Relaxed structures from a DFT study of interstitial O near the interface of orthorhombic HfO2(100) on amorphous SiO2

They can include metastable forms and reference structures, such as a clean host or a free molecule. Learned potentials proposed many of the starting structures, and made any amorphous part.

A periodic cell (Hf50O175Si37), relaxed in r2SCAN:
262
Lattice="11.2608 0 0 0.0512 11.2991 0 0 0 25.829" pbc="T T T"
O 9.629 7.988 0.006
O 11.154 10.231 0.028
O 6.695 1.088 0.126
O 2.861 6.034 0.146
O 4.923 7.656 0.217
O 9.262 1.914 0.307
O 0.329 6.775 0.317
O 7.225 8.858 0.282
O 4.846 4.151 0.406
O 2.436 10.933 0.411
Hf 9.065 4.122 0.939
Hf 2.391 1.845 0.958
Hf 1.08 4.969 0.952
Hf 3.537 9.313 1.104
Hf 11.24 8.584 1.183
Hf 5.862 2.797 1.336
Hf 4.601 5.882 1.276
Hf 6.794 10.707 1.25
Hf 10.415 0.614 1.429
Hf 8.184 7.384 1.398
O 8.745 10.704 1.742
O 4.215 1.597 1.787
O 10.858 3.69 1.829
O 6.541 6.184 1.859
O 1.84 8.424 1.891
O 0.937 1.086 2.45
O 7.657 3.321 2.4
O 2.003 3.39 2.432
O 5.314 10.051 2.399
O 9.882 7.9 2.548
O 3.191 5.562 2.639
O 8.848 5.586 2.558
O 4.141 7.874 2.64
O 6.457 1.016 2.706
O 10.984 10.19 2.667
O 0.705 6.103 2.936
O 5.274 3.989 3.02
O 7.473 8.61 3.003
O 3.013 10.663 3.024
O 9.755 1.617 3.108
Hf 4.594 0.513 3.602
Hf 0.249 2.837 3.602
Hf 7.017 5.093 3.624
Hf 2.403 7.294 3.603
Hf 9.226 9.655 3.702
Hf 7.908 1.806 3.998
Hf 3.403 4.053 3.997
Hf 10.25 6.275 4
Hf 5.622 8.549 3.954
Hf 1.251 10.829 3.971
O 3.461 1.952 4.449
O 10.277 4.211 4.5
O 5.775 6.484 4.462
O 1.226 8.737 4.492
O 8.042 11.045 4.511
O 0.488 1.277 5.012
O 7.25 3.547 5.029
O 9.509 8.069 5.039
O 5.024 10.306 5.012
O 2.715 5.795 5.097
O 1.648 3.529 5.197
O 8.412 5.799 5.179
O 3.9 8.041 5.231
O 10.655 10.329 5.24
O 6.119 1.283 5.276
O 9.101 2.002 5.745
O 4.628 4.234 5.707
O 0.146 6.496 5.717
O 6.892 8.777 5.682
O 2.43 11.029 5.716
Hf 0.051 8.59 6.248
Hf 2.273 1.785 6.255
Hf 9.048 4.061 6.262
Hf 4.531 6.312 6.253
Hf 6.803 10.845 6.256
Hf 10.304 0.615 6.589
Hf 5.81 2.854 6.629
Hf 1.332 5.099 6.632
Hf 8.065 7.386 6.569
Hf 3.617 9.626 6.595
O 10.878 3.925 7.138
O 6.377 6.183 7.081
O 1.888 8.5 7.117
O 8.62 10.759 7.142
O 4.088 1.704 7.168
O 0.816 1.109 7.58
O 9.844 7.91 7.619
O 5.375 10.181 7.632
O 7.588 3.4 7.668
O 3.122 5.619 7.665
O 8.73 5.641 7.79
O 4.241 7.922 7.827
O 10.976 10.155 7.8
O 6.48 1.125 7.907
O 1.966 3.351 7.887
O 0.741 6.214 8.329
O 7.479 8.496 8.324
O 9.724 1.701 8.401
O 5.211 3.912 8.391
O 3.043 10.745 8.368
Hf 2.471 7.389 8.848
Hf 4.706 0.612 8.922
Hf 0.17 2.847 8.912
Hf 6.899 5.173 8.861
Hf 9.165 9.68 8.852
Hf 10.143 6.382 9.149
Hf 1.195 10.765 9.133
Hf 7.885 1.872 9.288
Hf 3.384 4.016 9.301
Hf 5.658 8.644 9.265
O 5.645 6.546 9.646
O 1.176 8.709 9.64
O 10.248 4.303 9.768
O 8.172 11.162 9.905
O 3.5 1.927 9.969
O 0.6 1.2 10.1
O 2.688 5.801 10.217
O 9.53 8.118 10.213
O 5.099 10.399 10.227
O 7.248 3.649 10.318
O 8.345 5.92 10.34
O 10.635 10.325 10.347
O 6.121 1.402 10.539
O 3.837 8.147 10.502
O 1.572 3.514 10.568
O 4.595 4.279 10.994
O 11.23 6.522 10.985
O 6.929 8.87 10.953
O 9.093 2.146 11.101
O 2.221 10.791 11.105
Hf 8.983 4.208 11.416
Hf 4.422 6.366 11.398
Hf 0.097 8.611 11.42
Hf 2.151 1.533 11.483
Hf 6.686 10.883 11.62
Hf 9.951 0.383 11.685
Hf 1.215 5.246 11.806
Hf 8.184 7.489 11.815
Hf 5.826 2.973 11.981
O 6.336 6.304 12.109
O 1.791 8.185 12.277
Hf 3.32 9.453 12.278
O 10.808 3.959 12.435
O 8.418 10.995 12.544
O 0.266 1.458 12.633
O 2.992 5.782 12.782
O 3.458 0.971 12.92
O 8.713 5.703 12.904
O 9.854 8.091 12.872
O 10.928 10.237 12.944
O 6.067 1.216 13.05
O 7.394 3.694 13.038
O 4.588 7.682 13.141
O 5.152 10.309 13.054
O 1.915 3.257 13.189
Si 0.293 2.887 13.369
O 4.546 3.393 13.517
Si 6.065 7.144 13.542
O 7.266 8.172 13.536
Si 4.779 0.478 13.738
O 0.792 5.811 13.738
Si 7.711 5.004 13.995
Si 10.293 9.175 14.02
O 2.692 9.829 14.148
Si 3.178 3.496 14.322
Si 2.271 6.104 14.278
O 6.427 5.874 14.544
O 0.309 8.648 14.839
O 11.089 2.821 14.862
O 2.904 4.869 15.119
O 2.538 7.41 15.174
Si 1.878 8.897 15.169
O 9.176 9.472 15.156
O 8.615 4.473 15.27
O 4.779 0.671 15.365
O 2.898 2.357 15.44
O 9.027 5.878 15.541
O 0.584 0.45 15.923
Si 11.155 1.882 16.166
Si 4.143 1.842 16.331
O 5.124 3.145 16.51
O 9.61 1.63 16.571
Si 9.275 9.127 16.747
O 1.804 9.549 16.676
Si 9.663 6.049 17.051
O 9.842 7.636 17.052
Si 0.686 10.633 17.115
O 0.676 2.724 17.299
O 7.554 3.068 17.348
O 10.967 5.133 17.264
O 10.433 10.076 17.362
O 7.804 9.292 17.459
Si 6.09 3.576 17.741
O 3.704 1.422 17.844
Si 8.777 2.173 17.841
Si 11.171 3.815 18.204
O 6.157 5.152 18.151
O 8.713 5.545 18.226
O 0.988 0.116 18.494
O 8.163 0.915 18.633
O 9.808 3.08 18.718
Si 7.102 8.968 18.911
O 5.587 2.75 19.037
Si 7.363 5.83 19.032
O 7.336 7.415 19.227
O 5.489 9.098 19.192
Si 4.264 1.868 19.321
O 0.798 4.212 19.465
O 1.318 6.848 19.674
O 0.638 9.352 19.907
Si 0.438 10.943 19.922
Si 8.522 0.097 19.972
O 7.837 9.958 19.965
O 4.692 0.544 20.121
O 10.148 11.239 20.09
O 3.319 2.695 20.374
Si 1.232 5.41 20.421
O 3.116 8.687 20.424
O 7.485 5.143 20.479
Si 1.569 8.213 20.518
Si 4.721 8.789 20.609
O 2.704 5.144 20.999
O 1.119 0.403 21.123
O 8.07 0.982 21.22
O 5.137 4.333 21.218
O 5.256 7.437 21.33
Si 3.619 3.909 21.444
Si 4.728 0.199 21.707
Si 6.616 4.644 21.739
O 0.204 5.521 21.669
O 5.09 9.924 21.709
O 1.006 7.981 22.029
O 7.298 3.304 22.301
O 3.337 0.474 22.423
Si 7.305 1.703 22.405
O 5.814 1.098 22.491
Si 1.756 0.665 22.564
Si 0.432 6.661 22.802
O 6.488 5.776 22.891
Si 5.472 7.04 22.891
O 3.428 3.667 23.041
O 1.428 2.145 23.137
O 4.069 6.738 23.618
O 10.331 6.786 23.655
O 6.178 8.244 23.737
O 1.273 10.887 23.66
O 8.128 1.391 23.769
O 1.601 6.276 23.828
Si 2.539 2.855 24.129
Si 2.812 6.993 24.641
O 3.328 1.743 24.973
Si 10.131 6.441 25.242
O 2.637 8.515 25.155
Si 5.855 8.696 25.235
Si 1.147 11.072 25.242
Si 7.904 1.926 25.251
O 1.877 3.587 25.477
O 10.629 4.792 25.492
O 7.408 3.427 25.593
O 5.182 10.12 25.618
O 0.579 1.242 25.751
O 8.585 5.894 25.788

A periodic cell (Hf50O175Si37), relaxed in r2SCAN:
262
Lattice="11.2608 0 0 0.0512 11.2991 0 0 0 25.829" pbc="T T T"
O 9.639 7.988 0.001
O 11.153 10.238 0.028
O 6.708 1.087 0.13
O 2.862 6.026 0.152
O 4.923 7.657 0.208
O 9.273 1.917 0.308
O 0.334 6.773 0.317
O 7.231 8.852 0.265
O 4.85 4.144 0.409
O 2.442 10.927 0.384
Hf 2.405 1.845 0.946
Hf 9.077 4.122 0.945
Hf 1.084 4.968 0.953
Hf 3.543 9.305 1.08
Hf 11.252 8.587 1.175
Hf 6.809 10.699 1.244
Hf 5.877 2.798 1.341
Hf 4.614 5.882 1.268
Hf 10.431 0.619 1.431
Hf 8.196 7.386 1.393
O 8.76 10.705 1.741
O 4.229 1.593 1.776
O 10.872 3.688 1.835
O 6.554 6.182 1.85
O 1.852 8.425 1.885
O 0.959 1.089 2.446
O 7.676 3.32 2.401
O 2.024 3.393 2.437
O 5.329 10.052 2.391
O 9.9 7.903 2.542
O 3.224 5.566 2.648
O 8.864 5.59 2.558
O 4.155 7.884 2.632
O 6.474 1.014 2.709
O 11.006 10.194 2.666
O 0.73 6.105 2.932
O 5.295 3.982 3.025
O 7.489 8.62 2.992
O 3.031 10.669 3.015
O 9.779 1.618 3.112
Hf 4.611 0.512 3.594
Hf 0.275 2.838 3.605
Hf 7.033 5.098 3.623
Hf 2.424 7.298 3.595
Hf 9.248 9.661 3.696
Hf 5.637 8.556 3.948
Hf 7.928 1.81 4
Hf 3.426 4.055 4.001
Hf 10.275 6.277 3.997
Hf 1.276 10.835 3.969
O 5.79 6.495 4.449
O 3.495 1.955 4.454
O 10.309 4.218 4.496
O 1.257 8.743 4.491
O 8.072 11.05 4.516
O 0.522 1.28 5.013
O 7.278 3.553 5.018
O 9.543 8.075 5.031
O 5.051 10.316 5.015
O 2.735 5.803 5.098
O 1.684 3.529 5.215
O 8.434 5.806 5.17
O 3.921 8.056 5.232
O 10.683 10.329 5.239
O 6.155 1.294 5.289
O 9.136 2.005 5.74
O 4.655 4.248 5.708
O 0.174 6.501 5.717
O 6.928 8.794 5.667
O 2.465 11.034 5.718
Hf 4.529 6.328 6.246
Hf 0.101 8.594 6.243
Hf 2.322 1.787 6.268
Hf 9.076 4.062 6.256
Hf 6.829 10.852 6.254
Hf 8.111 7.411 6.538
Hf 10.349 0.62 6.578
Hf 5.829 2.866 6.635
Hf 1.36 5.104 6.648
Hf 3.655 9.64 6.614
O 6.397 6.229 7.043
O 10.91 3.925 7.135
O 1.927 8.515 7.131
O 4.126 1.712 7.19
O 8.644 10.776 7.161
O 0.863 1.117 7.58
O 7.602 3.419 7.631
O 9.882 7.931 7.609
O 3.14 5.645 7.671
O 5.421 10.181 7.652
O 8.767 5.667 7.763
O 4.278 7.925 7.834
O 11.022 10.164 7.792
O 6.502 1.125 7.916
O 2.001 3.377 7.932
O 0.77 6.244 8.331
O 7.512 8.468 8.318
O 9.776 1.699 8.38
O 5.227 3.974 8.396
O 3.087 10.745 8.384
Hf 6.911 5.269 8.78
Hf 9.216 9.658 8.839
Hf 0.215 2.846 8.914
Hf 2.513 7.383 8.862
Hf 4.757 0.614 8.977
Hf 10.173 6.393 9.136
Hf 1.238 10.767 9.139
Hf 7.942 1.753 9.258
Hf 5.693 8.64 9.285
Hf 3.446 3.998 9.37
O 10.339 4.343 9.738
O 5.653 6.528 9.693
O 1.221 8.715 9.666
O 3.504 1.93 9.934
O 8.249 11.134 9.93
O 7.347 3.611 10.004
O 0.637 1.199 10.099
O 9.555 8.112 10.216
O 2.705 5.794 10.259
O 8.368 5.921 10.331
O 10.679 10.318 10.327
O 5.116 10.374 10.253
O 3.857 8.114 10.511
O 6.179 1.366 10.614
O 1.597 3.504 10.645
O 6.989 8.89 10.922
O 11.218 6.494 11.009
O 9.189 2.198 11.051
O 2.31 10.848 11.136
O 4.535 4.214 11.164
O 7.16 3.829 11.406
Hf 9.144 4.25 11.404
Hf 0.088 8.599 11.421
Hf 2.19 1.578 11.489
Hf 4.427 6.327 11.471
Hf 9.986 0.405 11.643
Hf 6.701 10.906 11.668
Hf 8.182 7.476 11.822
Hf 1.246 5.266 11.858
O 6.319 6.395 12.186
Hf 3.333 9.405 12.236
O 1.784 8.172 12.275
Hf 5.646 2.994 12.538
O 10.836 3.982 12.499
O 8.452 11.087 12.54
O 0.309 1.462 12.62
O 3.652 1.284 12.884
O 2.992 5.8 12.905
O 9.841 8.092 12.89
O 10.932 10.238 12.888
O 8.617 5.636 12.967
O 5.072 10.367 13.036
O 4.563 7.775 13.144
O 6.152 1.172 13.284
O 1.842 3.312 13.345
Si 0.255 2.854 13.418
O 7.251 8.357 13.46
Si 6.062 7.315 13.571
O 0.724 5.943 13.721
Si 4.759 0.486 13.807
O 7.065 3.751 13.762
O 4.399 3.614 13.918
Si 10.277 9.227 13.998
O 2.663 9.931 14.087
Si 7.674 5.155 14.251
Si 2.179 6.182 14.341
Si 2.968 3.579 14.584
O 6.449 6.197 14.695
O 10.886 2.698 14.846
O 0.299 8.731 14.828
Si 1.874 8.993 15.127
O 9.153 9.594 15.105
O 2.542 7.513 15.15
O 2.586 4.95 15.324
O 4.616 0.656 15.424
O 8.655 5.081 15.532
O 2.712 2.35 15.602
O 0.349 0.338 15.93
Si 10.959 1.785 16.178
Si 4.003 1.814 16.42
O 9.511 7.405 16.511
O 9.421 1.551 16.602
O 4.946 3.142 16.585
Si 9.178 8.987 16.625
O 1.819 9.599 16.65
Si 9.38 5.821 16.765
O 10.774 5.053 17.078
Si 0.572 10.517 17.114
O 0.493 2.648 17.286
O 7.421 3.095 17.28
O 7.75 9.193 17.418
O 10.418 9.737 17.376
Si 8.608 2.184 17.841
Si 5.971 3.593 17.752
O 3.641 1.354 17.935
Si 11.01 3.821 18.116
O 8.604 5.59 18.148
O 6.045 5.169 18.151
O 0.858 0.041 18.471
O 7.965 0.97 18.678
O 9.65 3.109 18.683
Si 7.042 8.932 18.884
Si 7.287 5.821 19.01
O 5.532 2.764 19.067
O 5.429 9.094 19.175
O 0.653 4.293 19.343
O 7.252 7.395 19.278
Si 4.241 1.847 19.378
O 1.244 6.89 19.662
O 7.781 9.937 19.915
Si 0.328 10.956 19.93
Si 8.405 0.1 19.96
O 0.532 9.373 20.029
O 10.039 11.292 20.015
O 4.745 0.556 20.181
O 3.27 2.657 20.412
O 7.436 5.08 20.431
Si 1.138 5.426 20.353
O 3.057 8.716 20.393
Si 1.518 8.229 20.539
Si 4.663 8.785 20.594
O 2.609 5.109 20.911
O 0.999 0.467 21.11
O 5.054 4.38 21.195
O 7.963 0.904 21.263
O 5.182 7.426 21.316
Si 3.546 3.922 21.426
O 0.157 5.516 21.643
Si 6.552 4.625 21.699
O 5.034 9.895 21.722
Si 4.692 0.172 21.755
O 1.034 7.944 22.065
O 7.182 3.263 22.271
O 3.259 0.451 22.379
Si 7.23 1.67 22.438
Si 1.685 0.682 22.539
O 5.755 1.037 22.61
O 6.47 5.771 22.845
Si 0.428 6.622 22.801
Si 5.445 7.029 22.869
O 3.368 3.704 23.028
O 1.39 2.159 23.135
O 4.057 6.714 23.619
O 1.219 10.899 23.642
O 10.331 6.768 23.655
O 6.164 8.226 23.719
O 8.124 1.419 23.769
O 1.591 6.218 23.833
Si 2.511 2.862 24.119
Si 2.796 6.967 24.634
O 3.315 1.746 24.945
O 2.623 8.494 25.142
Si 10.137 6.437 25.243
Si 5.86 8.689 25.218
Si 1.141 11.077 25.228
Si 7.912 1.933 25.258
O 1.874 3.583 25.484
O 10.636 4.788 25.497
O 7.413 3.432 25.605
O 5.189 10.115 25.603
O 0.586 1.246 25.752
O 8.593 5.892 25.79

A periodic cell (Hf50O175Si37), relaxed in r2SCAN:
262
Lattice="11.2608 0 0 0.0512 11.2991 0 0 0 25.829" pbc="T T T"
O 9.63 7.985 0.009
O 11.175 10.223 0.012
O 6.71 1.08 0.112
O 2.859 6.036 0.148
O 4.914 7.659 0.219
O 9.273 1.911 0.308
O 0.328 6.768 0.323
O 7.22 8.85 0.281
O 4.846 4.146 0.405
O 2.452 10.939 0.415
Hf 2.401 1.843 0.948
Hf 9.07 4.117 0.944
Hf 1.083 4.964 0.955
Hf 3.539 9.316 1.128
Hf 11.249 8.581 1.178
Hf 6.801 10.705 1.249
Hf 5.868 2.791 1.331
Hf 4.602 5.88 1.272
Hf 10.428 0.602 1.422
Hf 8.185 7.38 1.402
O 8.754 10.689 1.735
O 4.223 1.586 1.782
O 10.863 3.685 1.831
O 6.54 6.177 1.861
O 1.843 8.415 1.903
O 0.947 1.075 2.444
O 7.663 3.311 2.397
O 2.008 3.381 2.43
O 5.332 10.039 2.41
O 9.893 7.89 2.547
O 3.198 5.551 2.638
O 8.846 5.58 2.566
O 6.465 1.009 2.693
O 4.145 7.865 2.654
O 10.993 10.181 2.661
O 0.711 6.089 2.942
O 5.28 3.974 3.019
O 7.482 8.59 3.015
O 3.024 10.646 3.02
O 9.763 1.604 3.1
Hf 4.608 0.503 3.603
Hf 0.254 2.823 3.599
Hf 7.019 5.08 3.625
Hf 2.405 7.278 3.611
Hf 9.236 9.638 3.703
Hf 7.916 1.792 3.99
Hf 3.405 4.039 3.994
Hf 10.252 6.262 4.004
Hf 5.631 8.533 3.965
Hf 1.261 10.81 3.968
O 3.464 1.937 4.447
O 10.279 4.195 4.498
O 5.784 6.467 4.471
O 1.235 8.722 4.5
O 8.044 11.028 4.505
O 0.495 1.258 5.005
O 7.253 3.53 5.02
O 9.51 8.051 5.043
O 5.029 10.288 5.015
O 2.719 5.778 5.099
O 1.649 3.514 5.197
O 8.417 5.782 5.2
O 3.913 8.02 5.249
O 10.663 10.305 5.232
O 6.114 1.267 5.255
O 9.109 1.984 5.73
O 4.63 4.219 5.702
O 0.152 6.479 5.718
O 6.896 8.753 5.704
O 2.442 11.012 5.714
Hf 2.272 1.769 6.256
Hf 9.05 4.039 6.261
Hf 4.541 6.288 6.261
Hf 0.045 8.566 6.253
Hf 6.807 10.831 6.252
Hf 10.315 0.593 6.576
Hf 5.812 2.834 6.617
Hf 1.333 5.084 6.634
Hf 8.063 7.359 6.592
Hf 3.62 9.608 6.598
O 10.873 3.923 7.143
O 6.375 6.163 7.101
O 1.892 8.479 7.116
O 8.627 10.727 7.135
O 4.084 1.691 7.178
O 0.827 1.077 7.571
O 7.589 3.369 7.645
O 9.841 7.876 7.626
O 5.379 10.157 7.636
O 3.122 5.605 7.668
O 8.714 5.612 7.832
O 10.982 10.13 7.792
O 6.481 1.094 7.865
O 1.956 3.333 7.889
O 4.246 7.908 7.856
O 0.738 6.197 8.336
O 9.741 1.674 8.354
O 5.215 3.895 8.376
O 7.477 8.471 8.374
O 3.048 10.725 8.377
Hf 9.178 9.647 8.845
Hf 4.721 0.583 8.91
Hf 0.148 2.847 8.927
Hf 6.907 5.125 8.889
Hf 2.457 7.386 8.851
Hf 1.193 10.762 9.125
Hf 7.907 1.833 9.247
Hf 10.148 6.305 9.19
Hf 3.381 4.01 9.288
Hf 5.649 8.618 9.279
O 1.165 8.703 9.639
O 5.686 6.544 9.681
O 10.275 4.282 9.807
O 8.121 11.083 9.878
O 3.554 1.915 10.014
O 0.63 1.201 10.096
O 2.69 5.802 10.208
O 9.511 8.076 10.222
O 5.114 10.368 10.24
O 7.263 3.581 10.264
O 8.351 5.848 10.432
O 10.623 10.319 10.351
O 6.13 1.354 10.475
O 3.84 8.152 10.522
O 1.622 3.498 10.566
O 4.614 4.321 10.948
O 9.154 2.06 10.96
O 11.261 6.536 11.002
O 6.884 8.79 11.128
O 2.188 10.777 11.089
Hf 4.411 6.375 11.384
Hf 0.112 8.607 11.423
Hf 2.159 1.52 11.483
Hf 8.949 4.051 11.612
Hf 6.701 10.864 11.608
Hf 9.953 0.362 11.712
Hf 1.226 5.226 11.789
Hf 8.194 7.394 11.758
Hf 5.784 2.906 11.862
O 6.299 6.267 12.18
O 1.809 8.223 12.286
Hf 3.31 9.53 12.318
O 10.89 3.949 12.391
O 8.429 10.921 12.544
O 0.26 1.438 12.644
O 2.999 5.784 12.776
O 3.45 0.771 12.902
O 7.321 3.588 12.902
O 9.809 8.11 12.864
O 6.06 1.17 12.976
O 8.729 5.699 13.032
O 10.965 10.221 12.957
O 5.225 10.237 13.111
O 1.928 3.195 13.188
O 4.588 7.686 13.226
Si 0.297 2.872 13.371
O 8.569 3.049 13.411
O 4.499 3.28 13.424
Si 5.944 6.971 13.634
Si 4.82 0.428 13.735
O 0.8 5.779 13.737
O 7.444 7.669 13.9
Si 10.295 9.176 14.016
O 2.687 9.8 14.198
Si 3.19 3.448 14.3
Si 2.276 6.072 14.278
Si 7.962 6.054 14.405
O 6.34 5.764 14.697
O 0.292 8.601 14.834
O 11.106 2.844 14.869
O 2.942 4.833 15.088
O 2.519 7.366 15.2
Si 1.857 8.853 15.189
O 9.174 9.482 15.151
O 4.848 0.685 15.351
O 2.931 2.325 15.438
O 8.835 5.781 15.683
O 0.618 0.469 15.936
Si 11.176 1.898 16.169
Si 4.207 1.858 16.313
O 5.15 3.192 16.465
O 9.633 1.632 16.572
O 1.769 9.516 16.69
Si 9.278 9.165 16.755
Si 9.633 6.098 17.052
O 9.858 7.682 17.053
Si 0.697 10.645 17.122
O 7.614 3.198 17.213
O 10.938 5.162 17.175
O 0.685 2.757 17.298
O 7.795 9.316 17.449
O 10.426 10.129 17.354
Si 6.141 3.667 17.66
O 3.801 1.437 17.833
Si 8.77 2.247 17.785
O 6.227 5.239 18.098
Si 11.161 3.874 18.158
O 8.793 5.656 18.334
O 1.025 0.103 18.506
O 8.078 1.041 18.6
O 9.797 3.142 18.676
Si 7.078 9.028 18.908
O 5.656 2.853 18.976
Si 7.388 5.9 19.056
O 5.46 9.149 19.182
Si 4.359 1.939 19.292
O 7.316 7.484 19.265
O 0.777 4.299 19.415
O 1.31 6.914 19.68
Si 8.478 0.204 19.921
O 7.802 10.06 19.928
Si 0.394 10.99 19.918
O 10.059 0.058 19.976
O 0.544 9.394 19.974
O 4.833 0.649 20.121
O 3.361 2.742 20.314
Si 1.219 5.465 20.403
O 3.071 8.784 20.412
O 7.47 5.188 20.491
Si 1.534 8.275 20.538
Si 4.681 8.85 20.598
O 2.685 5.166 20.979
O 1.037 0.45 21.141
O 8.054 1.066 21.196
O 5.127 4.38 21.211
O 5.195 7.49 21.324
Si 3.611 3.939 21.418
Si 4.75 0.264 21.695
Si 6.599 4.689 21.746
O 0.194 5.557 21.655
O 5.065 9.982 21.694
O 1.013 8.004 22.057
O 3.323 0.562 22.328
O 7.272 3.353 22.327
Si 7.305 1.751 22.414
Si 1.744 0.702 22.549
O 5.826 1.119 22.542
Si 0.427 6.675 22.807
O 6.464 5.834 22.884
Si 5.436 7.087 22.88
O 3.414 3.675 23.013
O 1.406 2.17 23.144
O 4.045 6.764 23.617
O 10.325 6.787 23.659
O 6.142 8.29 23.727
O 1.325 10.899 23.652
O 8.157 1.427 23.756
O 1.589 6.276 23.836
Si 2.537 2.87 24.119
Si 2.794 7.004 24.651
O 3.329 1.75 24.953
Si 7.918 1.927 25.248
Si 10.13 6.438 25.247
O 2.615 8.523 25.173
Si 5.844 8.705 25.241
Si 1.171 11.069 25.234
O 1.886 3.593 25.477
O 10.63 4.787 25.493
O 7.414 3.425 25.597
O 5.177 10.127 25.637
O 0.59 1.236 25.745
O 8.587 5.889 25.795
